Relaxed structures from a DFT study of interstitial H at the Σ3 (112)[1-10] symmetric tilt grain boundary in fluorite CoSi2

They can include metastable forms and reference structures, such as a clean host or a free molecule. Learned potentials proposed many of the starting structures, and made any amorphous part.

A periodic cell (Co66HSi132), relaxed in r2SCAN with the first 27 atoms held:
199
Lattice="11.276 0 0 0 9.2068 0 0 0 24.1439" pbc="T T T"
Si 0.94 2.665 0.966
Si 4.698 2.665 0.966
Si 8.457 2.665 0.966
Co 0.94 4.941 1.145
Co 4.698 4.941 1.145
Co 8.457 4.941 1.145
Si 0.94 7.253 1.174
Si 4.698 7.253 1.174
Si 8.457 7.253 1.174
Si 0.94 2.049 22.768
Si 4.698 2.049 22.768
Si 8.457 2.049 22.768
Si 0.94 6.707 22.861
Si 4.698 6.707 22.861
Si 8.457 6.707 22.861
Co 0.94 4.336 22.952
Co 4.698 4.336 22.952
Co 8.457 4.336 22.952
Si 2.819 5.311 23.992
Si 6.578 5.311 23.992
Si 10.336 5.311 23.992
Co 2.819 7.699 24.004
Co 6.578 7.699 24.004
Co 10.336 7.699 24.004
Si 2.819 0.884 24.141
Si 6.578 0.884 24.141
Si 10.336 0.884 24.141
Co 2.819 1.852 2.003
Co 6.579 1.854 2.002
Co 10.335 1.854 2.002
Si 2.818 8.725 2.091
Si 6.577 8.726 2.092
Si 10.335 8.726 2.091
Si 2.819 4.177 2.206
Si 6.578 4.179 2.208
Si 10.336 4.179 2.209
Si 0.937 1.137 3.195
Si 4.699 1.138 3.194
Si 8.457 1.139 3.201
Co 0.938 8.057 3.245
Co 4.698 8.059 3.244
Co 8.455 8.06 3.248
Si 0.938 5.722 3.264
Si 4.698 5.723 3.265
Si 8.457 5.724 3.265
Si 2.818 2.631 4.254
Si 6.58 2.635 4.254
Si 10.333 2.635 4.253
Co 2.818 4.947 4.34
Co 6.579 4.951 4.344
Co 10.335 4.951 4.345
Si 2.818 7.259 4.342
Si 6.576 7.262 4.347
Si 10.335 7.261 4.346
Co 0.933 1.894 5.357
Co 4.704 1.894 5.357
Co 8.458 1.901 5.366
Si 0.939 4.194 5.416
Si 4.699 4.196 5.416
Si 8.456 4.199 5.426
Si 0.94 8.797 5.411
Si 4.699 8.798 5.411
Si 8.456 8.803 5.416
Si 2.817 1.127 6.436
Si 6.582 1.138 6.465
Si 10.333 1.136 6.467
Si 2.816 5.731 6.498
Si 6.578 5.736 6.503
Si 10.333 5.735 6.506
Co 2.821 8.03 6.508
Co 6.574 8.04 6.515
Co 10.338 8.04 6.512
Si 0.922 2.669 7.533
Si 4.706 2.676 7.528
Si 8.456 2.666 7.553
Co 0.939 4.974 7.592
Co 4.695 4.982 7.589
Co 8.455 4.977 7.603
Si 0.939 7.271 7.594
Si 4.697 7.278 7.606
Si 8.457 7.275 7.587
Co 2.814 1.906 8.598
Si 2.814 8.803 8.638
Co 6.584 1.908 8.655
Co 10.325 1.902 8.659
Si 2.818 4.193 8.656
Si 6.572 4.203 8.664
Si 10.337 4.206 8.667
Si 6.577 8.812 8.652
Si 10.33 8.801 8.651
Si 0.942 1.124 9.649
Si 4.689 1.137 9.62
Si 0.961 5.67 9.742
Si 4.677 5.681 9.736
Si 8.45 5.69 9.748
Si 8.451 1.138 9.755
Co 8.435 8.039 9.806
Co 0.953 8.051 9.815
Co 4.682 8.079 9.84
Si 2.813 7.174 10.699
Si 6.56 7.185 10.676
Si 10.341 7.22 10.698
Si 2.819 2.514 10.776
Si 6.563 2.537 10.832
Si 10.362 2.567 10.822
Co 2.827 4.88 10.876
Co 6.519 4.911 10.874
Co 10.373 4.944 10.869
Si 8.455 4.107 11.758
Co 4.666 1.436 11.916
Co 0.988 1.509 11.94
Si 4.679 3.849 11.942
Si 0.941 3.916 11.909
Si 8.736 8.703 11.928
Co 8.483 1.785 12.061
Si 0.913 8.341 12.056
Si 4.692 8.289 12.081
H 7.725 7.399 12.596
Si 6.458 6.356 13.03
Si 2.808 6.516 13.026
Si 10.357 6.469 13.025
Co 6.649 4.131 13.18
Co 2.803 4.247 13.218
Co 10.265 4.162 13.179
Si 2.84 1.932 13.255
Si 6.492 1.857 13.256
Si 10.432 1.895 13.275
Co 8.447 7.383 13.965
Co 0.93 7.32 14.056
Co 4.699 7.289 14.071
Si 0.963 0.44 14.182
Si 4.678 0.416 14.187
Si 8.455 0.494 14.211
Si 0.898 4.99 14.263
Si 4.699 4.952 14.278
Si 8.454 5.032 14.274
Si 6.569 8.038 15.244
Si 10.324 8.045 15.231
Co 2.822 1.126 15.326
Co 6.557 1.111 15.336
Co 10.347 1.119 15.336
Si 6.574 3.444 15.34
Si 2.807 3.464 15.342
Si 10.332 3.459 15.34
Si 2.812 8.034 15.256
Si 4.69 6.542 16.326
Si 0.938 6.555 16.314
Si 8.449 6.574 16.284
Si 0.942 1.931 16.43
Si 4.692 1.925 16.436
Si 8.452 1.936 16.425
Co 0.926 4.245 16.407
Co 4.701 4.23 16.41
Co 8.451 4.259 16.398
Co 2.815 7.301 17.42
Co 6.578 7.301 17.405
Co 10.323 7.305 17.395
Si 2.816 0.399 17.497
Si 6.573 0.4 17.503
Si 10.337 0.404 17.502
Si 2.814 4.996 17.486
Si 6.573 4.999 17.493
Si 10.329 5.003 17.491
Si 0.93 8.072 18.506
Si 4.698 8.071 18.51
Si 8.453 8.078 18.51
Co 0.939 1.172 18.599
Co 4.694 1.168 18.602
Co 8.454 1.176 18.592
Si 0.937 3.476 18.576
Si 4.696 3.472 18.58
Si 8.455 3.48 18.571
Si 2.818 6.535 19.599
Si 6.578 6.539 19.593
Si 10.335 6.543 19.589
Si 2.817 1.94 19.685
Si 6.574 1.942 19.683
Si 10.334 1.945 19.681
Co 2.816 4.23 19.672
Co 6.576 4.233 19.673
Co 10.333 4.237 19.671
Si 0.94 0.417 20.734
Si 4.699 0.414 20.736
Si 8.458 0.418 20.731
Si 0.937 5.023 20.734
Si 4.696 5.021 20.735
Si 8.454 5.024 20.735
Co 0.938 7.315 20.68
Co 4.7 7.312 20.682
Co 8.458 7.316 20.68
Si 2.819 8.089 21.712
Si 6.579 8.09 21.713
Si 10.337 8.092 21.713
Si 2.819 3.565 21.835
Si 6.578 3.565 21.835
Si 10.337 3.567 21.834
Co 2.819 1.164 21.915
Co 6.578 1.165 21.913
Co 10.337 1.167 21.912

A periodic cell (Co66HSi132), relaxed in r2SCAN with the first 27 atoms held:
199
Lattice="11.276 0 0 0 9.2068 0 0 0 24.1439" pbc="T T T"
Si 0.94 2.665 0.966
Si 4.698 2.665 0.966
Si 8.457 2.665 0.966
Co 0.94 4.941 1.145
Co 4.698 4.941 1.145
Co 8.457 4.941 1.145
Si 0.94 7.253 1.174
Si 4.698 7.253 1.174
Si 8.457 7.253 1.174
Si 0.94 2.049 22.768
Si 4.698 2.049 22.768
Si 8.457 2.049 22.768
Si 0.94 6.707 22.861
Si 4.698 6.707 22.861
Si 8.457 6.707 22.861
Co 0.94 4.336 22.952
Co 4.698 4.336 22.952
Co 8.457 4.336 22.952
Si 2.819 5.311 23.992
Si 6.578 5.311 23.992
Si 10.336 5.311 23.992
Co 2.819 7.699 24.004
Co 6.578 7.699 24.004
Co 10.336 7.699 24.004
Si 2.819 0.884 24.141
Si 6.578 0.884 24.141
Si 10.336 0.884 24.141
Co 2.819 1.848 2
Co 6.577 1.85 2
Co 10.336 1.848 2
Si 2.819 8.72 2.093
Si 6.577 8.721 2.092
Si 10.335 8.72 2.093
Si 2.819 4.171 2.206
Si 6.577 4.173 2.209
Si 10.336 4.171 2.206
Si 0.938 1.123 3.188
Si 4.697 1.127 3.191
Si 8.455 1.126 3.19
Co 0.939 8.046 3.245
Co 4.698 8.049 3.245
Co 8.455 8.047 3.245
Si 0.939 5.708 3.267
Si 4.699 5.71 3.268
Si 8.455 5.71 3.268
Si 2.818 2.614 4.252
Si 6.575 2.616 4.254
Si 10.334 2.614 4.253
Co 2.82 4.929 4.344
Co 6.576 4.932 4.349
Co 10.334 4.928 4.345
Si 2.819 7.238 4.338
Si 6.576 7.242 4.345
Si 10.334 7.238 4.338
Co 0.939 1.864 5.351
Co 4.696 1.869 5.356
Co 8.453 1.869 5.353
Si 0.94 4.163 5.41
Si 4.697 4.169 5.422
Si 8.455 4.169 5.422
Si 0.94 8.768 5.415
Si 4.701 8.771 5.416
Si 8.454 8.77 5.417
Si 2.817 1.095 6.446
Si 6.574 1.101 6.45
Si 10.332 1.093 6.439
Si 2.818 5.695 6.508
Si 6.575 5.7 6.515
Si 10.333 5.696 6.509
Co 2.824 7.998 6.502
Co 6.577 8.003 6.516
Co 10.334 7.997 6.506
Si 0.933 2.619 7.531
Si 4.686 2.628 7.54
Si 8.447 2.629 7.536
Co 0.938 4.92 7.59
Co 4.696 4.935 7.606
Co 8.455 4.937 7.606
Si 0.942 7.217 7.573
Si 4.697 7.23 7.6
Si 8.455 7.233 7.599
Co 2.808 1.849 8.629
Co 10.327 1.848 8.614
Co 6.567 1.86 8.629
Si 2.824 8.747 8.644
Si 10.341 8.749 8.647
Si 2.815 4.146 8.666
Si 10.335 4.15 8.666
Si 6.575 4.155 8.675
Si 6.573 8.761 8.656
Si 0.931 1.052 9.641
Si 4.69 1.082 9.673
Si 8.447 1.089 9.671
Si 0.938 5.597 9.751
Si 4.686 5.61 9.768
Si 8.453 5.619 9.765
Co 0.961 7.958 9.776
Co 4.695 8.002 9.825
Co 8.46 8.011 9.821
Si 2.821 7.123 10.687
Si 10.342 7.14 10.672
Si 6.576 7.153 10.692
Si 2.784 2.469 10.799
Si 6.554 2.502 10.796
Si 10.302 2.516 10.76
Co 2.797 4.83 10.885
Co 6.571 4.871 10.885
Co 10.337 4.863 10.882
H 10.995 0.403 11.903
Si 4.696 3.906 11.923
Si 8.469 3.923 11.931
Co 0.82 1.456 11.954
Co 4.652 1.534 11.957
Co 8.417 1.569 11.952
Si 0.926 3.861 11.964
Si 0.916 8.307 12.025
Si 8.44 8.361 12.044
Si 4.684 8.347 12.051
Si 2.823 6.551 13.046
Si 6.577 6.567 13.038
Si 10.337 6.606 13.033
Co 2.828 4.281 13.237
Co 6.582 4.29 13.224
Si 2.761 1.971 13.254
Si 6.54 1.979 13.258
Si 10.282 2.063 13.285
Co 10.335 4.347 13.253
Co 0.95 7.391 14.066
Co 4.7 7.379 14.068
Co 8.454 7.399 14.063
Si 0.947 0.499 14.218
Si 4.684 0.505 14.167
Si 8.446 0.523 14.154
Si 0.955 5.061 14.292
Si 4.704 5.053 14.287
Si 8.445 5.071 14.293
Co 2.82 1.178 15.334
Co 6.571 1.175 15.325
Co 10.329 1.191 15.318
Si 6.577 3.512 15.346
Si 2.825 8.099 15.267
Si 6.574 8.101 15.266
Si 10.335 8.109 15.261
Si 2.82 3.511 15.353
Si 10.336 3.534 15.361
Si 0.941 6.606 16.325
Si 4.698 6.603 16.325
Si 8.455 6.612 16.322
Si 0.937 1.981 16.426
Si 4.698 1.978 16.429
Si 8.449 1.983 16.426
Co 0.944 4.292 16.43
Co 4.701 4.289 16.427
Co 8.451 4.296 16.429
Co 2.819 7.345 17.427
Co 6.577 7.345 17.426
Co 10.337 7.348 17.421
Si 2.82 0.441 17.497
Si 6.575 0.442 17.492
Si 10.334 0.445 17.488
Si 2.822 5.044 17.502
Si 6.575 5.045 17.504
Si 10.335 5.047 17.502
Si 0.939 8.11 18.518
Si 4.698 8.11 18.52
Si 8.458 8.11 18.518
Co 0.936 1.205 18.593
Co 4.698 1.204 18.597
Co 8.455 1.206 18.593
Si 0.941 3.507 18.587
Si 4.698 3.505 18.586
Si 8.457 3.507 18.585
Si 2.819 6.564 19.602
Si 6.578 6.564 19.603
Si 10.337 6.566 19.599
Si 2.817 1.965 19.684
Si 6.577 1.966 19.685
Si 10.334 1.967 19.684
Co 2.82 4.257 19.679
Co 6.577 4.258 19.679
Co 10.336 4.258 19.677
Si 0.94 0.434 20.728
Si 4.7 0.433 20.73
Si 8.458 0.434 20.728
Si 0.94 5.041 20.742
Si 4.698 5.041 20.743
Si 8.457 5.042 20.742
Co 0.941 7.333 20.687
Co 4.7 7.332 20.688
Co 8.459 7.334 20.687
Si 2.821 8.104 21.719
Si 6.58 8.105 21.719
Si 10.338 8.105 21.719
Si 2.82 3.574 21.836
Si 6.578 3.574 21.836
Si 10.337 3.575 21.836
Co 2.819 1.176 21.91
Co 6.578 1.177 21.911
Co 10.337 1.177 21.91

A periodic cell (Co66HSi132), relaxed in r2SCAN with the first 27 atoms held:
199
Lattice="11.276 0 0 0 9.2068 0 0 0 24.1439" pbc="T T T"
Si 0.94 2.665 0.966
Si 4.698 2.665 0.966
Si 8.457 2.665 0.966
Co 0.94 4.941 1.145
Co 4.698 4.941 1.145
Co 8.457 4.941 1.145
Si 0.94 7.253 1.174
Si 4.698 7.253 1.174
Si 8.457 7.253 1.174
Si 0.94 2.049 22.768
Si 4.698 2.049 22.768
Si 8.457 2.049 22.768
Si 0.94 6.707 22.861
Si 4.698 6.707 22.861
Si 8.457 6.707 22.861
Co 0.94 4.336 22.952
Co 4.698 4.336 22.952
Co 8.457 4.336 22.952
Si 2.819 5.311 23.992
Si 6.578 5.311 23.992
Si 10.336 5.311 23.992
Co 2.819 7.699 24.004
Co 6.578 7.699 24.004
Co 10.336 7.699 24.004
Si 2.819 0.884 24.141
Si 6.578 0.884 24.141
Si 10.336 0.884 24.141
Co 2.82 1.852 1.999
Co 6.577 1.855 1.999
Co 10.335 1.852 1.999
Si 2.819 8.724 2.091
Si 6.577 8.726 2.09
Si 10.334 8.724 2.091
Si 2.821 4.177 2.203
Si 6.578 4.181 2.211
Si 10.335 4.177 2.203
Si 0.939 1.135 3.182
Si 4.7 1.135 3.192
Si 8.454 1.135 3.192
Co 0.938 8.056 3.243
Co 4.699 8.057 3.244
Co 8.453 8.057 3.244
Si 0.939 5.721 3.264
Si 4.703 5.721 3.264
Si 8.451 5.721 3.264
Si 2.824 2.631 4.247
Si 6.577 2.632 4.248
Si 10.33 2.631 4.247
Co 2.824 4.946 4.336
Co 10.33 4.946 4.336
Si 2.821 7.258 4.341
Si 6.576 7.256 4.35
Si 10.332 7.258 4.341
Co 6.577 4.947 4.353
Co 0.939 1.89 5.34
Co 4.705 1.892 5.353
Co 8.449 1.892 5.353
Si 0.94 4.191 5.395
Si 4.699 4.192 5.428
Si 8.456 4.192 5.427
Si 0.939 8.797 5.402
Si 4.703 8.793 5.412
Si 8.45 8.793 5.412
Si 2.823 1.125 6.428
Si 10.331 1.125 6.428
Si 6.577 1.119 6.456
Si 2.83 5.728 6.49
Si 6.575 5.718 6.52
Si 10.32 5.728 6.49
Co 2.823 8.032 6.51
Co 6.576 8.023 6.519
Co 10.33 8.032 6.51
Si 0.936 2.679 7.503
Si 4.707 2.655 7.535
Si 8.44 2.655 7.534
Co 0.938 4.993 7.558
Co 4.688 4.961 7.617
Co 8.463 4.961 7.616
Si 0.938 7.308 7.561
Si 4.698 7.255 7.599
Si 8.454 7.255 7.599
Co 2.821 1.894 8.593
Co 6.574 1.875 8.645
Co 10.328 1.894 8.592
Si 2.824 8.792 8.649
Si 10.323 8.792 8.649
Si 2.798 4.182 8.656
Si 6.576 4.178 8.671
Si 10.353 4.182 8.656
Si 6.573 8.772 8.664
Si 0.936 1.137 9.573
Si 0.935 5.802 9.599
Si 4.689 1.099 9.673
Si 8.46 1.099 9.671
Si 4.663 5.626 9.78
Si 8.483 5.625 9.78
Co 4.679 8.01 9.828
Co 8.465 8.01 9.828
Co 0.935 8.097 9.876
Si 2.814 7.168 10.721
Si 6.573 7.166 10.693
Si 10.332 7.168 10.72
Si 2.807 2.486 10.77
Si 6.574 2.509 10.819
Si 10.341 2.486 10.769
Co 2.698 4.863 10.889
Co 6.573 4.882 10.878
Co 10.445 4.863 10.889
H 0.938 4.905 11.049
Co 0.936 1.348 11.876
Si 4.669 3.954 11.874
Si 8.478 3.95 11.876
Co 4.665 1.57 11.955
Co 8.484 1.566 11.953
Si 0.935 8.233 12.117
Si 4.703 8.363 12.053
Si 8.445 8.359 12.053
Si 0.937 3.579 12.232
Si 6.572 6.535 13.034
Si 2.812 6.498 13.056
Si 10.333 6.498 13.055
Si 2.776 1.908 13.244
Si 10.37 1.908 13.244
Co 2.846 4.224 13.249
Co 6.574 4.243 13.202
Co 10.304 4.224 13.248
Si 6.575 1.936 13.254
Co 0.935 7.301 14.108
Co 4.693 7.359 14.059
Co 8.452 7.357 14.059
Si 0.936 0.423 14.189
Si 4.691 0.479 14.172
Si 8.456 0.478 14.171
Si 0.936 5.006 14.307
Si 4.716 5.03 14.287
Si 8.433 5.028 14.287
Co 2.807 1.134 15.322
Co 6.574 1.139 15.323
Co 10.341 1.134 15.322
Si 6.574 3.477 15.336
Si 2.819 8.053 15.27
Si 6.574 8.065 15.262
Si 10.329 8.053 15.271
Si 2.825 3.466 15.367
Si 10.324 3.467 15.366
Si 4.694 6.573 16.322
Si 8.455 6.573 16.323
Si 0.936 1.936 16.431
Si 4.694 1.943 16.423
Si 8.454 1.943 16.423
Co 0.936 4.242 16.429
Co 4.702 4.259 16.425
Co 8.446 4.258 16.425
Si 0.937 6.556 16.351
Co 2.819 7.313 17.432
Co 6.575 7.316 17.421
Co 10.331 7.313 17.432
Si 2.818 0.41 17.496
Si 6.576 0.415 17.492
Si 10.334 0.41 17.495
Si 2.818 5.01 17.499
Si 6.575 5.015 17.502
Si 10.331 5.01 17.499
Si 0.937 8.083 18.519
Si 4.698 8.086 18.517
Si 8.452 8.086 18.517
Co 0.937 1.177 18.598
Co 4.695 1.181 18.593
Co 8.455 1.181 18.593
Si 0.938 3.478 18.591
Si 4.699 3.482 18.586
Si 8.454 3.482 18.586
Si 2.82 6.542 19.607
Si 6.577 6.546 19.602
Si 10.335 6.542 19.607
Si 2.816 1.945 19.684
Si 6.575 1.948 19.681
Si 10.334 1.946 19.684
Co 2.819 4.237 19.678
Co 6.576 4.24 19.679
Co 10.334 4.237 19.679
Si 0.94 0.419 20.734
Si 4.699 0.422 20.731
Si 8.458 0.422 20.731
Si 0.939 5.025 20.739
Si 4.697 5.028 20.74
Si 8.455 5.028 20.74
Co 0.941 7.317 20.688
Co 4.7 7.321 20.687
Co 8.457 7.321 20.687
Si 2.821 8.095 21.716
Si 6.579 8.097 21.717
Si 10.338 8.095 21.717
Si 2.82 3.567 21.838
Si 6.578 3.568 21.838
Si 10.336 3.567 21.839
Co 2.819 1.168 21.913
Co 6.578 1.17 21.911
Co 10.337 1.168 21.913

A slab (Co66HSi132), relaxed in r2SCAN with the first 27 atoms held:
199
Lattice="11.276 0 0 0 9.2068 0 0 0 36.63" pbc="T T F"
Si 0.942 2.056 15.955
Si 4.701 2.056 15.955
Si 8.459 2.056 15.955
Co 0.942 4.343 16.138
Co 4.701 4.343 16.138
Co 8.459 4.343 16.138
Si 0.942 6.712 16.061
Si 4.701 6.712 16.061
Si 8.459 6.712 16.061
Si 2.821 5.323 17.182
Si 6.58 5.323 17.182
Si 10.339 5.323 17.182
Co 2.821 7.716 17.198
Co 6.58 7.716 17.198
Co 10.339 7.716 17.198
Si 2.821 0.9 17.333
Si 6.58 0.9 17.333
Si 10.339 0.9 17.333
Si 0.942 2.677 18.299
Si 4.701 2.677 18.299
Si 8.459 2.677 18.299
Co 0.942 4.953 18.475
Co 4.701 4.953 18.475
Co 8.459 4.953 18.475
Si 0.942 7.269 18.515
Si 4.701 7.269 18.515
Si 8.459 7.269 18.515
Co 2.831 4.138 6.497
Co 6.59 4.138 6.497
Co 10.348 4.138 6.497
Si 2.828 6.373 6.549
Si 6.587 6.373 6.549
Si 10.345 6.373 6.549
Si 0.951 4.946 7.436
Si 4.71 4.946 7.436
Si 8.468 4.946 7.436
Co 0.949 7.26 7.412
Co 4.708 7.26 7.412
Co 8.466 7.26 7.412
Si 0.946 0.346 7.506
Si 4.704 0.346 7.506
Si 8.463 0.346 7.506
Co 2.826 1.194 8.454
Co 6.585 1.194 8.454
Co 10.343 1.194 8.454
Si 2.828 8.093 8.473
Si 6.587 8.093 8.473
Si 10.346 8.093 8.473
Si 2.823 3.444 8.588
Si 6.582 3.444 8.588
Si 10.34 3.444 8.588
Si 0.947 1.934 9.59
Si 4.705 1.934 9.59
Si 8.464 1.934 9.59
Co 0.946 4.242 9.637
Co 4.704 4.242 9.637
Co 8.463 4.242 9.637
Si 0.945 6.534 9.575
Si 4.704 6.534 9.575
Si 8.462 6.534 9.575
Si 2.824 0.432 10.634
Si 6.583 0.432 10.634
Si 10.341 0.432 10.634
Co 2.825 7.325 10.638
Co 6.584 7.325 10.638
Co 10.342 7.325 10.638
Si 2.826 5.023 10.681
Si 6.584 5.023 10.681
Si 10.343 5.023 10.681
Si 0.946 8.098 11.716
Si 4.704 8.098 11.716
Si 8.463 8.098 11.716
Co 0.945 1.178 11.765
Co 4.704 1.178 11.765
Co 8.462 1.178 11.765
Si 0.942 3.474 11.793
Si 4.7 3.473 11.793
Si 8.459 3.473 11.793
Si 2.821 6.551 12.812
Si 6.579 6.551 12.812
Si 10.338 6.551 12.812
Si 2.824 1.942 12.858
Si 6.582 1.942 12.858
Si 10.341 1.943 12.858
Co 2.822 4.244 12.864
Co 6.581 4.244 12.864
Co 10.339 4.244 12.864
Si 0.942 0.432 13.914
Si 4.7 0.432 13.914
Si 8.459 0.432 13.914
Si 0.943 5.035 13.927
Si 4.702 5.034 13.927
Si 8.46 5.034 13.927
Co 0.942 7.328 13.887
Co 4.701 7.328 13.887
Co 8.459 7.328 13.887
Si 2.822 8.107 14.909
Si 6.581 8.107 14.909
Si 10.34 8.107 14.909
Si 2.821 3.574 15.026
Si 6.58 3.574 15.026
Si 10.338 3.574 15.026
Co 2.822 1.18 15.097
Co 6.58 1.18 15.096
Co 10.339 1.181 15.096
Co 2.821 1.87 19.335
Co 6.58 1.869 19.336
Co 10.338 1.868 19.336
Si 2.822 8.741 19.43
Si 6.579 8.74 19.43
Si 10.338 8.74 19.431
Si 2.821 4.193 19.543
Si 6.579 4.193 19.542
Si 10.338 4.191 19.541
Si 0.943 1.145 20.526
Si 4.701 1.148 20.528
Si 8.458 1.145 20.526
Si 0.943 5.732 20.594
Si 4.701 5.734 20.596
Si 8.458 5.732 20.593
Co 0.944 8.068 20.586
Co 4.7 8.07 20.589
Co 8.457 8.068 20.586
Si 2.824 2.644 21.591
Si 6.579 2.644 21.591
Si 10.339 2.642 21.59
Co 2.822 4.963 21.678
Co 6.577 4.962 21.678
Co 10.338 4.959 21.675
Si 2.822 7.269 21.687
Si 6.577 7.268 21.686
Si 10.338 7.264 21.672
Co 0.945 1.897 22.684
Co 4.701 1.899 22.688
Co 8.457 1.896 22.685
Si 0.941 4.19 22.743
Si 8.457 4.189 22.743
Si 4.699 4.195 22.753
Si 0.95 8.804 22.757
Si 4.701 8.806 22.762
Si 8.453 8.803 22.757
Si 2.822 1.137 23.798
Si 6.576 1.136 23.798
Si 10.338 1.136 23.789
Si 2.827 5.732 23.846
Si 6.578 5.731 23.845
Si 10.341 5.729 23.84
Co 10.339 8.038 23.829
Co 2.829 8.04 23.856
Co 6.571 8.039 23.855
Si 0.948 2.651 24.875
Si 4.702 2.656 24.884
Si 8.457 2.65 24.875
Co 0.947 4.945 24.91
Co 8.458 4.944 24.91
Co 4.703 4.957 24.926
Si 0.94 7.248 24.9
Si 8.46 7.247 24.898
Si 4.7 7.265 24.959
Co 2.827 1.88 25.979
Co 6.577 1.88 25.977
Co 10.34 1.889 25.965
Si 2.823 4.188 26.008
Si 6.581 4.187 26.008
Si 10.34 4.196 26.002
Si 2.841 8.78 26.028
Si 6.562 8.78 26.027
Si 10.34 8.793 25.994
Si 0.937 1.131 27.044
Si 8.465 1.13 27.042
Si 4.701 1.125 27.061
Si 0.952 5.711 27.06
Si 4.705 5.698 27.082
Si 8.456 5.71 27.059
Co 0.931 8.014 27.072
Co 8.469 8.014 27.069
Co 4.7 8.015 27.195
Si 2.836 2.654 28.145
Si 6.571 2.653 28.145
Si 10.341 2.677 28.124
Co 2.824 4.957 28.182
Co 6.584 4.956 28.181
Co 10.342 4.989 28.176
Si 2.797 7.207 28.154
Si 6.603 7.206 28.155
Si 10.336 7.229 28.182
Si 0.938 4.125 29.131
Si 4.704 4.084 29.142
Si 8.469 4.122 29.13
Si 0.983 8.827 29.14
Si 8.43 8.825 29.137
Co 0.937 1.863 29.228
Co 8.471 1.859 29.228
Co 4.704 1.782 29.265
Si 4.71 8.72 29.344
Si 2.799 1.118 30.127
Si 6.61 1.116 30.127
Si 10.344 1.079 30.096
H 4.695 7.856 30.559
